Relaxed structures from a DFT study of SiH2N(CH3)2 adsorbed on Si-terminated C54-TiSi2(111)

They can include metastable forms and reference structures, such as a clean host or a free molecule. Learned potentials proposed many of the starting structures, and made any amorphous part.

A slab (C2H8NSi49Ti24), relaxed in rev-vdW-DF2 with the first 30 atoms held:
84
Lattice="11.8869 0 0 -3.2621 11.4608 0 0 0 25" pbc="T T F"
Si 0.07 2.651 6
Si 6.014 2.651 6
Si 2.945 6.471 6
Si 8.889 6.471 6
Si -0.123 10.292 6
Si 5.82 10.292 6
Si 3.042 1.896 6.934
Si 8.986 1.896 6.934
Si -0.026 5.716 6.934
Si 5.917 5.716 6.934
Si 2.849 9.536 6.934
Si 8.792 9.536 6.934
Ti 5.072 0.384 7.256
Ti 11.016 0.384 7.256
Ti 2.004 4.204 7.256
Ti 7.947 4.204 7.256
Ti -1.065 8.024 7.256
Ti 4.879 8.024 7.256
Ti -0.968 3.448 8.19
Ti 4.975 3.448 8.19
Ti 1.907 7.269 8.19
Ti 7.85 7.269 8.19
Ti -1.162 11.089 8.19
Ti 4.782 11.089 8.19
Si 1.062 1.936 8.512
Si 7.005 1.936 8.512
Si 3.937 5.757 8.512
Si 9.88 5.757 8.512
Si 0.868 9.577 8.512
Si 6.812 9.577 8.512
Si 9.931 1.224 9.438
Si 4 1.215 9.462
Si 0.923 5.028 9.455
Si 6.871 5.03 9.459
Si 3.799 8.841 9.46
Si -2.135 8.852 9.46
Si 2.917 3.452 9.736
Si 8.864 3.462 9.721
Si -0.145 7.275 9.735
Si 5.794 7.27 9.735
Si 2.734 11.093 9.736
Si 8.672 11.093 9.723
Si 5.896 2.698 10.543
Si 2.817 6.513 10.547
Si 8.776 6.516 10.546
Si -0.232 10.355 10.536
Si 5.707 10.353 10.536
Si -0.073 2.708 10.559
Ti 1.985 1.192 11.137
Ti 7.944 1.191 11.134
Ti -1.078 5.007 11.105
Ti 4.872 4.999 11.125
Ti 1.8 8.822 11.14
Ti 7.742 8.812 11.115
Ti 10.886 0.432 11.914
Ti 4.936 0.45 11.896
Ti 1.83 4.232 11.907
Ti 7.835 4.249 11.901
Ti -1.197 8.084 11.904
Ti 4.737 8.073 11.914
Si 9.868 2.763 12.249
Si 6.7 6.551 12.25
Si -2.329 10.375 12.246
Si 3.818 2.753 12.27
Si 0.748 6.554 12.263
Si 3.635 10.396 12.257
Si 6.161 2.606 12.903
Si 3.082 6.392 12.907
Si 9.032 6.432 12.909
Si 0.016 10.231 12.893
Si 5.969 10.216 12.876
Si 0.312 2.459 13.035
Si 11.034 0.394 14.504
H 2.078 0.728 14.739
N 0.3 1.874 14.908
H 9.839 0.851 15.298
H 8.4 10.771 15.341
C 1.645 1.498 15.393
H 2.309 2.378 15.382
H 10.608 3.207 15.392
C -0.295 2.911 15.781
H 0.361 3.797 15.799
H 1.574 1.101 16.418
H -0.417 2.519 16.802

A slab (C2H8NSi49Ti24), relaxed in rev-vdW-DF2 with the first 30 atoms held:
84
Lattice="11.8869 0 0 -3.2621 11.4608 0 0 0 25" pbc="T T F"
Si 0.07 2.651 6
Si 6.014 2.651 6
Si 2.945 6.471 6
Si 8.889 6.471 6
Si -0.123 10.292 6
Si 5.82 10.292 6
Si 3.042 1.896 6.934
Si 8.986 1.896 6.934
Si -0.026 5.716 6.934
Si 5.917 5.716 6.934
Si 2.849 9.536 6.934
Si 8.792 9.536 6.934
Ti 5.072 0.384 7.256
Ti 11.016 0.384 7.256
Ti 2.004 4.204 7.256
Ti 7.947 4.204 7.256
Ti -1.065 8.024 7.256
Ti 4.879 8.024 7.256
Ti -0.968 3.448 8.19
Ti 4.975 3.448 8.19
Ti 1.907 7.269 8.19
Ti 7.85 7.269 8.19
Ti -1.162 11.089 8.19
Ti 4.782 11.089 8.19
Si 1.062 1.936 8.512
Si 7.005 1.936 8.512
Si 3.937 5.757 8.512
Si 9.88 5.757 8.512
Si 0.868 9.577 8.512
Si 6.812 9.577 8.512
Si 3.979 1.214 9.441
Si 9.946 1.209 9.46
Si 0.929 5.032 9.458
Si 6.875 5.024 9.461
Si -2.147 8.84 9.451
Si 3.807 8.853 9.464
Si 8.868 3.447 9.738
Si 2.919 3.459 9.728
Si -0.151 7.272 9.724
Si 5.801 7.27 9.739
Si 2.72 11.092 9.731
Si 8.679 11.093 9.727
Si -0.047 2.702 10.545
Si 5.894 2.684 10.55
Si 2.828 6.523 10.547
Si 5.717 10.339 10.536
Si 8.761 6.512 10.552
Si -0.262 10.359 10.559
Ti 1.99 1.19 11.111
Ti 7.948 1.174 11.123
Ti -1.076 5 11.126
Ti 4.87 5 11.121
Ti 1.786 8.832 11.126
Ti 7.756 8.828 11.144
Ti 4.912 0.415 11.932
Ti 10.909 0.431 11.903
Ti 1.863 4.268 11.902
Ti 7.812 4.259 11.905
Ti -1.199 8.074 11.889
Ti 4.745 8.085 11.904
Si 3.817 2.759 12.22
Si 0.759 6.565 12.241
Si 9.766 2.733 12.266
Si 6.7 6.566 12.266
Si -2.194 10.399 12.263
Si 3.616 10.387 12.254
Si 0.221 2.597 12.906
Si 6.16 2.584 12.905
Si 3.103 6.412 12.906
Si 9.039 6.431 12.917
Si 5.949 10.257 12.898
Si 0.13 10.102 13.013
Si 4.939 0.172 14.523
H 2.169 8.733 14.738
N 0.567 10.112 14.912
H 4.174 1.206 15.303
H 0.638 8.031 15.333
C 1.296 8.914 15.38
H -1.152 11.259 15.387
H 2.878 11.321 15.379
H -1.286 9.513 15.752
C -0.609 10.383 15.766
H 1.639 9.069 16.416
H -0.284 10.582 16.8

A slab (C2H8NSi49Ti24), relaxed in rev-vdW-DF2 with the first 30 atoms held:
84
Lattice="11.8869 0 0 -3.2621 11.4608 0 0 0 25" pbc="T T F"
Si 0.07 2.651 6
Si 6.014 2.651 6
Si 2.945 6.471 6
Si 8.889 6.471 6
Si -0.123 10.292 6
Si 5.82 10.292 6
Si 3.042 1.896 6.934
Si 8.986 1.896 6.934
Si -0.026 5.716 6.934
Si 5.917 5.716 6.934
Si 2.849 9.536 6.934
Si 8.792 9.536 6.934
Ti 5.072 0.384 7.256
Ti 11.016 0.384 7.256
Ti 2.004 4.204 7.256
Ti 7.947 4.204 7.256
Ti -1.065 8.024 7.256
Ti 4.879 8.024 7.256
Ti -0.968 3.448 8.19
Ti 4.975 3.448 8.19
Ti 1.907 7.269 8.19
Ti 7.85 7.269 8.19
Ti -1.162 11.089 8.19
Ti 4.782 11.089 8.19
Si 1.062 1.936 8.512
Si 7.005 1.936 8.512
Si 3.937 5.757 8.512
Si 9.88 5.757 8.512
Si 0.868 9.577 8.512
Si 6.812 9.577 8.512
Si 3.979 1.214 9.441
Si 9.946 1.209 9.46
Si 0.929 5.032 9.458
Si 6.875 5.024 9.461
Si -2.147 8.84 9.451
Si 3.807 8.853 9.464
Si 8.868 3.447 9.738
Si 2.92 3.459 9.728
Si -0.151 7.272 9.724
Si 5.801 7.27 9.739
Si 2.719 11.091 9.731
Si 8.679 11.093 9.726
Si -0.047 2.702 10.545
Si 5.894 2.684 10.549
Si 2.828 6.523 10.547
Si 5.717 10.338 10.536
Si 8.761 6.512 10.552
Si -0.262 10.359 10.56
Ti 1.99 1.19 11.11
Ti 7.948 1.174 11.123
Ti -1.076 4.999 11.126
Ti 4.87 5 11.122
Ti 1.786 8.831 11.125
Ti 7.756 8.828 11.144
Ti 4.912 0.415 11.932
Ti 10.909 0.431 11.903
Ti 1.863 4.267 11.902
Ti 7.812 4.259 11.905
Ti -1.199 8.074 11.889
Ti 4.744 8.085 11.904
Si 3.817 2.759 12.22
Si 0.759 6.565 12.241
Si 9.766 2.733 12.266
Si 6.7 6.566 12.266
Si -2.193 10.399 12.263
Si 3.616 10.386 12.253
Si 0.221 2.597 12.906
Si 6.159 2.585 12.905
Si 3.104 6.411 12.906
Si 9.039 6.431 12.918
Si 5.949 10.257 12.898
Si 0.131 10.1 13.014
Si 4.941 0.169 14.523
H 2.176 8.73 14.735
N 0.572 10.107 14.913
H 4.175 1.203 15.303
H 0.646 8.026 15.332
C 1.303 8.91 15.379
H -1.149 11.25 15.391
H 2.881 11.32 15.378
H -1.279 9.503 15.755
C -0.604 10.375 15.769
H 1.648 9.065 16.414
H -0.278 10.574 16.802

A slab (C2H8NSi49Ti24), relaxed in rev-vdW-DF2 with the first 30 atoms held:
84
Lattice="11.8869 0 0 -3.2621 11.4608 0 0 0 25" pbc="T T F"
Si 0.07 2.651 6
Si 6.014 2.651 6
Si 2.945 6.471 6
Si 8.889 6.471 6
Si -0.123 10.292 6
Si 5.82 10.292 6
Si 3.042 1.896 6.934
Si 8.986 1.896 6.934
Si -0.026 5.716 6.934
Si 5.917 5.716 6.934
Si 2.849 9.536 6.934
Si 8.792 9.536 6.934
Ti 5.072 0.384 7.256
Ti 11.016 0.384 7.256
Ti 2.004 4.204 7.256
Ti 7.947 4.204 7.256
Ti -1.065 8.024 7.256
Ti 4.879 8.024 7.256
Ti -0.968 3.448 8.19
Ti 4.975 3.448 8.19
Ti 1.907 7.269 8.19
Ti 7.85 7.269 8.19
Ti -1.162 11.089 8.19
Ti 4.782 11.089 8.19
Si 1.062 1.936 8.512
Si 7.005 1.936 8.512
Si 3.937 5.757 8.512
Si 9.88 5.757 8.512
Si 0.868 9.577 8.512
Si 6.812 9.577 8.512
Si 0.91 5.034 9.441
Si 4.001 1.212 9.464
Si 9.934 1.199 9.451
Si 6.877 5.03 9.46
Si 3.807 8.844 9.461
Si -2.14 8.852 9.458
Si 2.913 3.451 9.731
Si 8.872 3.453 9.726
Si -0.149 7.28 9.728
Si 5.799 7.268 9.738
Si 2.732 11.09 9.739
Si 8.668 11.092 9.724
Si 5.91 2.698 10.536
Si 2.825 6.504 10.55
Si 8.771 6.522 10.545
Si -0.24 10.344 10.547
Si -0.068 2.719 10.56
Si 5.693 10.332 10.552
Ti 1.98 1.191 11.126
Ti 7.95 1.188 11.144
Ti -1.078 5.01 11.11
Ti 4.88 4.994 11.123
Ti 1.802 8.82 11.122
Ti 7.742 8.82 11.126
Ti 4.938 0.445 11.904
Ti 10.882 0.433 11.889
Ti 1.843 4.235 11.932
Ti 7.84 4.251 11.903
Ti -1.206 8.088 11.902
Ti 4.744 8.079 11.905
Si 0.748 6.579 12.22
Si -2.31 10.385 12.241
Si 3.809 2.746 12.254
Si 9.888 2.758 12.262
Si 6.698 6.553 12.266
Si 3.631 10.386 12.266
Si 6.143 2.617 12.898
Si 3.091 6.405 12.905
Si 9.04 6.417 12.906
Si 0.035 10.232 12.906
Si 5.971 10.251 12.918
Si 0.324 2.46 13.014
Si 1.869 3.991 14.523
H 2.368 1.092 14.736
N 0.763 2.468 14.913
H 0.839 0.386 15.332
H 1.101 5.024 15.302
C 1.495 1.271 15.379
H -0.96 3.609 15.39
H 3.071 3.682 15.379
H 10.799 1.862 15.753
C -0.414 2.734 15.768
H 1.839 1.426 16.415
H -0.089 2.934 16.802

A slab (C2H8NSi49Ti24), relaxed in rev-vdW-DF2 with the first 30 atoms held:
84
Lattice="11.8869 0 0 -3.2621 11.4608 0 0 0 25" pbc="T T F"
Si 0.07 2.651 6
Si 6.014 2.651 6
Si 2.945 6.471 6
Si 8.889 6.471 6
Si -0.123 10.292 6
Si 5.82 10.292 6
Si 3.042 1.896 6.934
Si 8.986 1.896 6.934
Si -0.026 5.716 6.934
Si 5.917 5.716 6.934
Si 2.849 9.536 6.934
Si 8.792 9.536 6.934
Ti 5.072 0.384 7.256
Ti 11.016 0.384 7.256
Ti 2.004 4.204 7.256
Ti 7.947 4.204 7.256
Ti -1.065 8.024 7.256
Ti 4.879 8.024 7.256
Ti -0.968 3.448 8.19
Ti 4.975 3.448 8.19
Ti 1.907 7.269 8.19
Ti 7.85 7.269 8.19
Ti -1.162 11.089 8.19
Ti 4.782 11.089 8.19
Si 1.062 1.936 8.512
Si 7.005 1.936 8.512
Si 3.937 5.757 8.512
Si 9.88 5.757 8.512
Si 0.868 9.577 8.512
Si 6.812 9.577 8.512
Si 3.99 1.213 9.452
Si 9.94 1.212 9.454
Si 0.923 5.031 9.454
Si 6.87 5.029 9.457
Si -2.143 8.859 9.453
Si 3.786 8.87 9.456
Si 2.912 3.449 9.722
Si 8.864 3.452 9.729
Si -0.144 7.286 9.738
Si 2.72 11.104 9.742
Si 8.671 11.097 9.723
Si 5.763 7.279 9.75
Si -0.05 2.702 10.539
Si 5.892 2.695 10.542
Si 2.831 6.545 10.494
Si 8.813 6.546 10.517
Si -0.245 10.341 10.544
Si 5.696 10.327 10.522
Ti 1.989 1.186 11.116
Ti 7.934 1.184 11.134
Ti -1.083 5 11.125
Ti 4.848 4.99 11.104
Ti 7.75 8.829 11.133
Ti 1.792 8.824 11.154
Ti 4.899 0.461 11.896
Ti 10.896 0.479 11.874
Ti 1.84 4.267 11.885
Ti 7.812 4.258 11.891
Ti -1.23 8.11 11.886
Ti 4.747 8.124 12.037
Si 6.691 6.527 12.224
Si 3.794 2.76 12.254
Si 9.753 2.751 12.254
Si 0.682 6.576 12.283
Si -2.34 10.406 12.271
Si 3.569 10.415 12.277
Si 2.994 6.397 12.811
Si 0.196 2.622 12.906
Si 6.125 2.642 12.902
Si 9.041 6.404 12.879
Si -0.008 10.262 12.907
Si 5.894 10.427 12.859
H 4.651 8.194 14.014
Si 5.664 7.028 14.342
H 7.551 9.185 14.588
H 4.911 5.891 14.946
C 7.631 8.661 15.549
N 6.719 7.53 15.605
H 8.68 8.327 15.661
H 7.412 9.382 16.357
H 6.202 5.867 16.801
H 7.933 6.312 16.843
C 6.903 6.712 16.796
H 6.73 7.312 17.707
